Relaxed structures from a DFT study of the aqueous cleavage of the Si-C bond of SiF3-CH3 (a cluster model of a low-k organosilicate) by OH⁻; 3 further explicit waters

They can include metastable forms and fragments. Learned potentials proposed many of the starting structures.

The reactants' complex (1 C, 3 F, 10 H, 4 O and 1 Si atoms, charge -1, singlet), relaxed in B3LYP-D4 in a continuum of water:
19
pbc="F F F"
F -0.646 -1.104 -1.697
Si -1.633 -0.947 -0.449
F -2.948 -1.757 -0.869
F -0.977 -1.811 0.727
C -1.981 0.771 0.015
O 1.043 1.86 -1.679
O 0.535 0.185 2.645
O 2.201 -1.953 -0.573
O 1.813 0.449 0.381
H -2.393 1.317 -0.848
H -1.058 1.267 0.349
H -2.715 0.792 0.836
H 0.182 2.235 -1.446
H -0.009 -0.607 2.532
H 1.027 0.285 1.758
H 1.5 -2.077 -1.229
H 2.047 -1.015 -0.208
H 1.323 1.322 -0.861
H 2.689 0.787 0.616

The products' complex (1 C, 3 F, 10 H, 4 O and 1 Si atoms, charge -1, singlet), relaxed in B3LYP-D4 in a continuum of water:
19
pbc="F F F"
F 0.714 0.34 -2.533
Si 1.284 -0.671 -1.304
F 1.883 -1.722 -0.087
F 2.255 -1.43 -2.393
C -0.544 -0.538 2.351
O -0.199 2.564 -0.028
O -2.213 0.718 -0.782
O 1.875 0.671 -0.493
O -0.279 -1.237 -1.074
H 0.4 -0.054 2.064
H -1.383 0 1.886
H -0.54 -1.58 1.999
H -0.963 2.001 -0.282
H 0.572 1.978 -0.176
H -2.58 0.914 -1.657
H 2.3 0.456 0.35
H -0.653 -0.519 3.445
H -1.57 -0.014 -0.934
H -0.359 -1.877 -0.351

An intermediate (1 C, 3 F, 10 H, 4 O and 1 Si atoms, charge -1, singlet), relaxed in B3LYP-D4 in a continuum of water:
19
pbc="F F F"
F 1.75 -0.479 -1.225
Si 0.335 -1.02 -0.423
F -1.185 -1.355 0.406
F -0.558 -0.091 -1.48
C 0.634 -2.81 -0.852
O 0.91 -0.29 0.987
O -2.548 0.901 1.333
O -1.091 2.556 -0.464
O 1.344 2.425 0.874
H 0.54 -2.944 -1.943
H 1.664 -3.097 -0.585
H -0.066 -3.499 -0.359
H 0.304 -0.375 1.738
H -2.096 1.564 0.767
H -2.144 0.056 1.053
H -0.218 2.619 -0.008
H -0.983 1.786 -1.049
H 2.11 2.614 0.312
H 1.297 1.44 0.92
